Relaxed surfaces of CsScBe2Al6V2O18 (R-3m)

Miller indices refer to the conventional cell with roughly a = 5.6 Å, c = 37.0 Å. A slab's termination, or an adsorbate's site, needn't be the most stable one. Unless it was free, the lattice is the bulk crystal's, which may come from another functional.

A (0001) slab (12 Al, 4 Be, 2 Cs, 36 O, 2 Sc and 4 V atoms), relaxed in r2SCAN:
60
Lattice="5.6371 0 0 0 9.7638 0 0 0 28.8927" pbc="T T F"
Cs 0 9.748 8.514
O 2.819 1.498 8.943
O 0 6.645 8.936
V 0 6.517 10.534
V 2.819 1.617 10.555
O 2.819 3.264 11.146
O 1.384 0.799 11.169
O 4.253 0.799 11.169
O 0 3.242 11.243
O 1.425 5.689 11.154
O 4.212 5.689 11.154
O 0 8.17 11.179
O 2.819 8.151 11.246
Al 0 1.677 12.21
Al 1.371 4.054 12.164
Al 4.266 4.054 12.164
Al 2.819 6.548 12.162
Al 1.447 8.921 12.21
Al 4.191 8.921 12.21
O 0 0.001 13.133
O 2.819 4.881 13.107
O 1.26 2.532 13.34
O 4.377 2.532 13.34
O 0 4.708 13.333
O 1.565 7.407 13.345
O 4.073 7.407 13.345
O 2.819 9.586 13.351
Be 0 3.265 14.144
Be 2.819 8.126 14.168
Sc 2.819 1.627 14.446
Sc 0 6.509 14.446
Be 2.819 4.893 14.724
Be 0 9.754 14.749
O 2.819 3.432 15.542
O 1.565 5.611 15.547
O 4.073 5.611 15.547
O 1.26 0.723 15.553
O 4.377 0.723 15.553
O 0 8.31 15.559
O 0 3.253 15.759
O 2.819 8.138 15.786
Al 0 1.578 16.682
Al 1.447 4.098 16.683
Al 4.191 4.098 16.683
Al 2.819 6.47 16.731
Al 1.371 8.965 16.728
Al 4.266 8.965 16.728
O 2.819 4.868 17.646
O 0 0.013 17.65
O 1.384 2.456 17.724
O 4.253 2.456 17.724
O 0 4.849 17.714
O 1.425 7.33 17.738
O 4.212 7.33 17.738
O 2.819 9.754 17.747
V 2.819 1.638 18.337
V 0 6.501 18.359
O 2.819 1.757 19.95
O 0 6.374 19.956
Cs 0 3.271 20.379

A (11-20) slab (24 Al, 8 Be, 4 Cs, 72 O, 4 Sc and 8 V atoms), relaxed in r2SCAN:
120
Lattice="9.7638 0 0 3.2546 12.5127 0 0 0 27.7036" pbc="T T F"
O 1.008 3.25 8.117
O 12.011 9.263 8.117
O 3.865 1.28 8.319
O 9.154 11.233 8.319
Al 2.432 2.33 8.506
Al 10.586 10.183 8.506
Be 3.219 0.234 9.485
O 1.721 1.01 9.536
V 9.837 3.868 9.51
V 3.182 8.644 9.51
O 11.297 11.502 9.536
Be 9.8 12.278 9.485
O 6.413 1.312 9.633
O 8.252 3.261 9.607
O 9.761 5.474 9.554
O 3.257 7.039 9.554
O 4.767 9.251 9.607
O 6.606 11.201 9.633
Al 4.8 2.085 9.714
Al 8.218 10.428 9.714
O 3.308 3.229 9.762
Cs 6.509 6.256 9.834
O 9.71 9.284 9.762
Sc 0 0 9.882
O 3.889 1.058 10.911
Al 7.348 2.282 10.919
O 5.698 3.308 10.946
O 7.321 9.205 10.946
Al 5.671 10.231 10.919
O 9.13 11.455 10.911
O 0.861 3.235 11.034
O 12.158 9.278 11.034
Al 2.479 2.286 11.122
Al 10.539 10.226 11.122
O 8.852 1.088 11.195
O 4.166 11.425 11.195
Cs 1.627 6.256 12.246
O 6.67 1.117 12.43
Al 9.717 2.313 12.43
O 8.119 3.197 12.37
V 4.898 3.901 12.413
O 4.896 5.503 12.411
O 8.122 7.009 12.411
V 8.121 8.612 12.413
O 4.9 9.316 12.37
Al 3.301 10.2 12.43
O 6.349 11.396 12.43
Sc 4.882 0 12.465
Be 8.095 0.299 12.478
O 1.619 1.322 12.479
O 3.24 3.3 12.515
O 9.778 9.213 12.515
O 11.4 11.191 12.479
Be 4.923 12.214 12.478
O 8.858 1.128 13.686
Al 7.327 2.281 13.743
Al 5.691 10.232 13.743
O 4.161 11.385 13.686
O 10.59 3.314 13.841
O 2.429 9.199 13.841
O 5.708 3.314 13.863
O 7.311 9.199 13.863
O 3.976 1.128 14.017
Al 2.445 2.281 13.96
Al 10.573 10.232 13.96
O 9.043 11.385 14.017
Sc 0 0 15.239
Be 3.213 0.299 15.226
O 6.501 1.322 15.225
O 8.122 3.3 15.189
O 4.896 9.213 15.189
O 6.518 11.191 15.225
Be 9.805 12.214 15.226
O 1.788 1.117 15.274
Al 4.835 2.313 15.274
O 3.237 3.197 15.334
V 9.78 3.901 15.291
O 9.778 5.503 15.292
O 3.24 7.009 15.292
V 3.239 8.612 15.291
O 9.782 9.316 15.334
Al 8.183 10.2 15.274
O 11.231 11.396 15.274
Cs 6.509 6.256 15.458
O 3.97 1.088 16.509
O 9.048 11.425 16.509
Al 7.361 2.286 16.582
Al 5.657 10.226 16.582
O 5.743 3.235 16.67
O 7.276 9.278 16.67
O 8.771 1.058 16.792
Al 2.466 2.282 16.784
O 10.579 3.308 16.758
O 2.439 9.205 16.758
Al 10.553 10.231 16.784
O 4.248 11.455 16.792
Sc 4.882 0 17.822
O 8.19 3.229 17.941
Cs 1.627 6.256 17.869
O 4.828 9.284 17.941
Al 9.682 2.085 17.989
Al 3.336 10.428 17.989
O 1.531 1.312 18.07
O 3.37 3.261 18.097
O 4.88 5.474 18.15
O 8.139 7.039 18.15
O 9.649 9.251 18.097
O 11.488 11.201 18.07
Be 8.101 0.234 18.219
O 6.603 1.01 18.167
V 4.955 3.868 18.194
V 8.064 8.644 18.194
O 6.415 11.502 18.167
Be 4.918 12.278 18.219
Al 7.314 2.33 19.198
Al 5.704 10.183 19.198
O 8.747 1.28 19.384
O 4.272 11.233 19.384
O 5.89 3.25 19.586
O 7.129 9.263 19.586

A (11-26) slab (24 Al, 8 Be, 4 Cs, 72 O, 4 Sc and 8 V atoms), relaxed in r2SCAN with the first 56 atoms held:
120
Lattice="9.7638 0 0 3.2546 13.7239 0 0 0 29.407" pbc="T T F"
O 7.236 7.269 12.45
V 3.255 10.328 12.448
Al 3.299 3.559 12.49
O 2.354 7.144 12.726
O 1.627 4.411 12.874
O 6.335 4.612 12.965
Al 5.718 8.275 13.027
Al 10.599 8.244 13.097
O 3.255 11.791 13.107
O 2.427 2.051 13.33
Be 4.882 5.354 13.299
O 7.309 2.031 13.375
Sc 8.137 5.62 13.419
Cs 9.764 12.482 13.419
Be 1.627 5.886 13.538
O 4.082 9.188 13.508
O 8.964 9.208 13.463
Al 5.674 2.996 13.74
O 6.509 13.172 13.73
Al 0.792 2.964 13.81
O 9.938 6.628 13.873
O 4.882 6.828 13.963
O 4.155 4.095 14.112
Al 3.211 7.681 14.347
V 3.255 0.912 14.389
O 9.037 3.971 14.387
O 4.91 1.462 14.637
O 9.764 1.545 14.674
O 11.391 8.537 14.733
O 6.481 8.619 14.77
O 2.354 6.111 15.02
V 8.137 9.17 15.018
Al 8.18 2.401 15.06
O 7.236 5.987 15.295
O 6.509 3.253 15.444
O 1.453 3.454 15.534
Al 10.599 7.117 15.597
Al 5.718 7.086 15.667
O 8.137 10.633 15.677
O 2.427 0.873 15.944
O 7.309 0.894 15.899
Be 9.764 4.196 15.869
Sc 3.255 4.462 15.988
O 4.082 8.051 16.032
Cs 4.882 11.324 15.988
Be 6.509 4.728 16.108
O 8.964 8.03 16.077
Al 0.792 1.838 16.31
O 11.391 12.015 16.3
Al 5.674 1.807 16.38
O 5.056 5.47 16.442
O 9.764 5.671 16.533
O 9.037 2.937 16.681
Al 8.093 6.523 16.917
O 4.155 2.813 16.957
V 11.391 13.478 16.959
O 2.236 4.451 8.142
O 3.122 1.791 8.611
Al 10.579 5.145 8.856
O 9.146 6.175 9.143
V 3.153 3.296 9.166
O 4.727 3.813 9.541
O 9.709 3.801 9.626
Al 8.209 4.846 10.065
O 7.116 8.512 10.172
O 6.599 5.594 10.339
O 1.544 5.935 10.336
Be 9.803 6.644 10.63
O 7.322 3.24 10.717
O 2.383 3.273 10.826
Be 6.527 7.069 10.823
Al 5.681 9.405 10.771
Cs 1.515 0.036 10.922
O 4.22 10.367 10.888
Al 5.675 4.136 11.101
Sc 3.259 6.678 11.058
O 8.121 0.598 11.18
Al 10.529 4.079 11.244
O 5.002 7.773 11.254
O 9.704 7.985 11.423
O 9.139 5.296 11.577
V 8.092 2.077 11.795
O 4.147 5.162 11.844
Al 8.103 8.688 11.78
O 9.76 2.601 12.106
O 4.885 2.739 12.093
O 6.586 9.725 12.263
O 11.433 9.774 12.308
O 9.722 0.308 17.099
O 4.805 0.357 17.144
O 6.506 7.343 17.314
O 11.395 7.48 17.301
Al 3.288 1.393 17.627
O 7.244 4.92 17.563
V 3.299 8.004 17.612
O 2.252 4.786 17.83
O 1.687 2.096 17.984
O 6.389 2.309 18.153
Al 10.625 6.003 18.163
O 3.27 9.483 18.227
Sc 8.132 3.404 18.349
Al 5.716 5.945 18.306
Cs 9.876 10.046 18.485
O 10.426 13.438 18.519
Al 5.71 0.677 18.636
Be 4.864 3.013 18.584
O 9.008 6.808 18.581
O 4.069 6.841 18.69
Be 1.588 3.438 18.777
O 9.847 4.147 19.071
O 4.792 4.488 19.068
O 4.276 1.57 19.235
Al 3.182 5.235 19.342
O 1.682 6.281 19.781
O 6.664 6.269 19.866
V 8.238 6.786 20.241
O 2.245 3.907 20.264
Al 10.576 4.936 20.551
O 8.269 8.291 20.796
O 9.155 5.631 21.265

A (11-23) slab (24 Al, 8 Be, 4 Cs, 72 O, 4 Sc and 8 V atoms), relaxed in r2SCAN with the first 51 atoms held:
120
Lattice="9.7638 0 0 -1.6273 12.8262 0 0 0 28.8727" pbc="T T F"
Al 2.463 0.029 12.221
V 8.137 6.55 12.206
O 0.028 7.139 12.339
O 0.828 1.047 12.386
O 5.71 1.036 12.434
O 4.882 7.228 12.359
Al 3.299 8.144 12.565
O 1.627 9.055 12.77
O 6.335 9.27 12.819
Be 4.882 10.064 12.997
Sc 8.137 10.349 13.062
Be 1.627 10.633 13.126
O 0.174 11.427 13.304
O 4.882 11.642 13.353
Al 3.211 12.554 13.558
O 2.427 6.835 13.689
O 7.309 6.824 13.737
O 3.255 0.643 13.765
O 8.108 0.732 13.785
V 0 1.321 13.917
Al 5.674 7.842 13.903
Al 0.792 7.826 13.977
O 4.155 8.994 14.046
O 0 2.887 14.27
O -0.726 8.927 14.341
Cs 6.509 3.626 14.436
O 2.354 11.151 14.532
O 3.255 4.365 14.603
O 7.236 11.084 14.827
Al 0.836 12.252 14.896
V 3.255 5.931 14.956
Al 5.718 12.236 14.97
O 5.71 0.428 15.135
O 4.91 6.52 15.088
O 0 6.608 15.108
O 0.828 0.417 15.183
Al 8.18 7.524 15.315
O 6.509 8.436 15.52
O 1.453 8.651 15.568
Be 0 9.445 15.747
Sc 3.255 9.729 15.811
Be 6.509 10.014 15.875
O 5.056 10.808 16.054
O 0 11.023 16.103
Al 8.093 11.934 16.308
O 7.309 6.215 16.439
O 8.137 0.024 16.514
O 3.226 0.113 16.534
O 2.427 6.205 16.487
V 4.882 0.702 16.667
Al 0.792 7.223 16.652
O 2.264 8.189 8.118
Al 0.817 8.986 8.683
O -0.62 10.041 8.747
O 3.184 5.663 9.012
Cs 6.162 4.984 9.293
V 3.163 7.244 9.348
O 7.127 12.51 9.316
O 5.909 1.692 9.558
O 4.769 7.742 9.618
Al 7.325 0.668 9.722
O -0.056 7.807 9.682
Al 8.209 8.926 9.929
O 6.59 9.682 10.038
O 1.531 10.024 9.991
Be 0.027 10.793 10.135
Be 6.486 11.233 10.24
O 4.958 12.005 10.44
Sc 3.255 10.916 10.545
O -0.081 12.253 10.651
Al 9.702 0.171 10.878
O 7.331 7.455 10.898
O 2.397 7.526 10.957
O 3.376 1.297 11.064
O 8.197 1.286 11.134
V 4.94 1.919 11.077
Al 5.687 8.442 11.133
Al 0.777 8.422 11.228
O -0.631 9.661 11.308
O 4.861 3.504 11.419
O 4.158 9.561 11.592
O 8.127 4.99 11.827
O 7.13 11.725 11.771
Cs 1.826 4.215 11.878
O 2.365 11.678 12.086
Al 7.35 0.069 12.253
Al 5.691 7.187 16.661
O -0.74 8.405 16.767
O 4.841 2.27 16.947
O 4.248 8.351 17.064
O 7.242 10.509 17.251
Cs 1.369 2.968 17.355
O 8.145 3.749 17.417
O 2.269 10.426 17.536
O 4.815 5.976 17.747
Al 0.844 11.66 17.659
V 8.091 5.308 17.808
O -0.098 5.939 17.761
Al 5.711 11.685 17.785
O -0.772 12.542 17.892
Al 3.328 7.097 18.013
O 4.054 12.623 17.959
O 1.716 7.831 18.201
Sc 8.133 9.175 18.334
O 6.415 8.084 18.377
Be 4.911 8.863 18.628
Be 1.613 9.293 18.728
O 4.802 10.404 18.815
O 0.109 10.05 18.854
Al 3.189 11.176 18.936
Al 5.701 6.585 19.165
O 1.678 12.261 19.182
O 7.156 5.645 19.304
O 6.654 12.293 19.252
O 4.277 7.598 19.547
V -1.523 12.822 19.542
O 0.171 1.566 19.848
O 2.26 10.026 20.095
Al 0.823 11.079 20.195
O -0.627 11.846 20.755

A (02-21) slab (30 Al, 10 Be, 5 Cs, 90 O, 5 Sc and 10 V atoms), relaxed in r2SCAN with the first 52 atoms held:
150
Lattice="5.6371 0 0 -2.8186 25.0783 0 0 0 28.3119" pbc="T T F"
Al 0 1.936 12.034
V 2.819 3.569 12.096
O 2.819 5.17 12.201
O 0 8.888 12.414
O 2.819 8.977 12.448
O -1.434 21.425 12.456
O 1.434 21.425 12.456
Be 2.819 11.879 12.637
O 0 13.284 12.553
O 2.819 13.492 12.742
O 1.258 0.728 12.814
O 4.379 0.728 12.814
Cs 2.819 18.413 13.062
O 1.56 11.019 13.309
O 4.077 11.019 13.309
O 2.819 23.333 13.382
Be 2.819 24.947 13.486
O 0 23.541 13.57
O 0 2.77 13.675
O 2.819 2.859 13.709
O -1.434 15.401 13.667
O 1.434 15.401 13.667
O 0 6.577 13.923
V 0 8.178 14.027
Al 2.819 9.811 14.089
Al -1.371 22.346 14.155
Al 1.371 22.346 14.155
Sc 0 12.064 14.28
Al 1.371 1.782 14.404
Al 4.266 1.782 14.404
Al 2.819 14.317 14.47
V 0 15.95 14.532
O 0 17.551 14.636
O 2.819 21.269 14.85
O 1.434 8.727 14.892
O 4.203 8.727 14.892
O 0 21.358 14.884
O 0 0.586 14.989
Be 0 24.259 15.073
O 2.819 0.795 15.177
O 1.56 13.109 15.25
O 4.077 13.109 15.25
Cs 2.819 5.715 15.497
O -1.258 23.4 15.745
O 1.258 23.4 15.745
O 2.819 10.635 15.817
Be 2.819 12.249 15.922
O 0 10.844 16.006
O 1.434 2.703 16.103
O 4.203 2.703 16.103
O 0 15.24 16.145
O 2.819 15.151 16.111
O 2.819 8.613 7.677
O 0 23.513 8.481
O 0 3.023 8.643
O 1.51 11.02 8.583
O 4.127 11.02 8.583
Cs 0 18.338 8.613
O 2.819 23.822 8.724
Be 0 24.976 8.66
O -1.366 15.584 8.784
O 1.366 15.584 8.784
V 2.819 9.557 8.937
O 2.819 3.609 9.197
Al 0 10.279 9.329
O 2.819 1.124 9.41
Al -1.45 22.778 9.387
Al 1.45 22.778 9.387
Al 1.44 2.585 9.472
Al 4.197 2.585 9.472
Sc 2.819 12.339 9.492
O 2.819 17.762 9.549
V 2.819 16.124 9.56
Al 0 14.74 9.674
O 0 21.576 9.926
O 1.382 9.072 10.004
O 4.255 9.072 10.004
O 2.819 21.687 9.981
Be 2.819 24.681 10.176
O -1.232 13.437 10.331
O 1.232 13.437 10.331
O 0 1.111 10.35
Cs 0 6.15 10.48
O -1.533 23.749 10.92
O 1.533 23.749 10.92
O 0 11.005 11.005
O 2.819 11.169 11.126
Be 0 12.588 11.067
O 2.819 15.528 11.238
O 1.354 2.992 11.305
O 4.283 2.992 11.305
O 0 15.505 11.292
O 0 19.292 11.488
V 0 20.889 11.589
Al 1.436 9.918 11.726
Al 4.201 9.918 11.726
Al 2.819 22.52 11.686
Al -1.379 14.491 11.999
Al 1.379 14.491 11.999
Sc 0 24.779 11.967
O 2.819 18.889 16.299
V 2.819 20.472 16.507
Al 1.394 9.623 16.612
Al 4.243 9.623 16.612
Al 0 22.197 16.558
Sc 2.819 24.452 16.597
Al 2.819 1.618 16.892
Al -1.447 14.19 16.87
Al 1.447 14.19 16.87
V 0 3.243 17.016
O 0 4.821 17.071
O 0 8.624 17.246
O -1.327 21.11 17.205
O 1.327 21.11 17.205
O 2.819 8.613 17.292
O 2.819 12.948 17.432
Be 0 11.512 17.51
O 0 13.117 17.548
O 1.536 0.33 17.638
O 4.102 0.33 17.638
O 1.23 10.694 18.221
O 4.407 10.694 18.221
O 0 22.969 18.248
Cs 0 17.898 18.332
Be 0 24.499 18.401
O 2.819 2.381 18.572
O 0 2.473 18.642
O -1.385 15.036 18.562
O 1.385 15.036 18.562
O 2.819 6.31 18.843
Al 0 9.256 18.921
V 2.819 7.91 18.991
Al -1.438 21.437 19.037
Al 1.438 21.437 19.037
Sc 2.819 11.697 19.079
O 2.819 20.329 19.059
Al 1.443 1.315 19.189
Al 4.194 1.315 19.189
Al 0 13.815 19.24
O 2.819 22.805 19.334
V 2.819 14.511 19.65
O 2.819 0.258 19.835
O 1.398 8.538 19.756
O 4.239 8.538 19.756
O 0 20.929 19.841
O 1.515 13.082 19.979
O 4.122 13.082 19.979
Be 2.819 24.118 19.958
O 0 0.504 20.054
O 2.819 15.473 20.898

A (10-11) slab (18 Al, 6 Be, 3 Cs, 54 O, 3 Sc and 6 V atoms), relaxed in r2SCAN with the first 39 atoms held:
90
Lattice="5.6371 0 0 -2.8186 12.6181 0 0 0 30.9475" pbc="T T F"
O 2.819 7.165 12.539
O 1.56 1.212 12.581
O 4.077 1.212 12.581
O 2.819 3.382 13.031
O 0 3.476 13.048
O -1.385 9.462 13.075
O 1.385 9.462 13.075
Be 2.819 0.499 13.406
O 0 11.513 13.615
O 2.819 11.754 13.759
Al 1.447 2.553 13.937
Al 4.19 2.553 13.937
Cs 0 6.624 14.251
Al -1.447 10.694 14.564
Al 1.447 10.694 14.564
O 2.819 1.493 14.742
O 0 1.734 14.886
Be 0 0.131 15.095
O 1.385 3.785 15.426
O 4.253 3.785 15.426
O 0 9.772 15.453
O 2.819 9.865 15.47
O -1.56 12.035 15.92
O 1.56 12.035 15.92
O 2.819 6.083 15.962
V 2.819 4.491 16.169
Al 0 2.877 16.423
Sc 2.819 0.63 16.671
Al 2.819 11.001 16.919
V 0 9.386 17.173
O 1.258 1.842 17.422
O 4.379 1.842 17.422
O 0 7.795 17.38
O 0 4.012 17.872
O 2.819 4.106 17.889
O -1.434 10.092 17.916
O 1.434 10.092 17.916
Be 0 1.129 18.247
O 2.819 12.143 18.456
O 2.819 2.8 8.07
O 0 3.434 8.502
Be 2.819 12.236 8.638
O 2.819 10.772 8.77
Al 1.369 2.423 8.928
Al 4.268 2.423 8.928
O 0 11.109 8.941
O 0 1.008 9.022
Cs 2.819 5.753 9.49
Al -1.371 10.214 9.805
Al 1.371 10.214 9.805
O 2.819 1.143 10.032
Be 0 12.229 10.198
O 2.819 9.142 10.561
O 0 9.265 10.596
O 1.459 3.168 10.663
O 4.178 3.168 10.663
O 0 5.496 11.135
O -1.282 11.477 11.105
O 1.282 11.477 11.105
V 0 3.896 11.338
Al 2.819 2.229 11.561
Sc 0 0.028 11.999
Al 0 10.398 12.113
V 2.819 8.75 12.33
O 0 12.352 18.576
Al 1.369 3.224 18.813
Al 4.268 3.224 18.813
Al -1.396 11.298 19.439
Al 1.396 11.298 19.439
O 0 2.106 19.589
O 2.819 2.297 19.663
Cs 2.819 7.189 19.664
Be 2.819 0.717 19.92
O 1.435 4.37 20.304
O 4.202 4.37 20.304
O 0 10.449 20.267
O 2.819 10.458 20.32
O 1.591 0.06 20.771
O 4.046 0.06 20.771
Al 2.819 3.305 21.203
Sc 0 1.198 21.464
V 0 4.061 21.475
Al 0 11.448 21.766
O 1.306 2.715 22.061
O 4.331 2.715 22.061
V 2.819 10.169 22.146
O 2.819 8.576 22.345
O 0 5.232 22.518
O -1.398 10.949 22.744
O 1.398 10.949 22.744
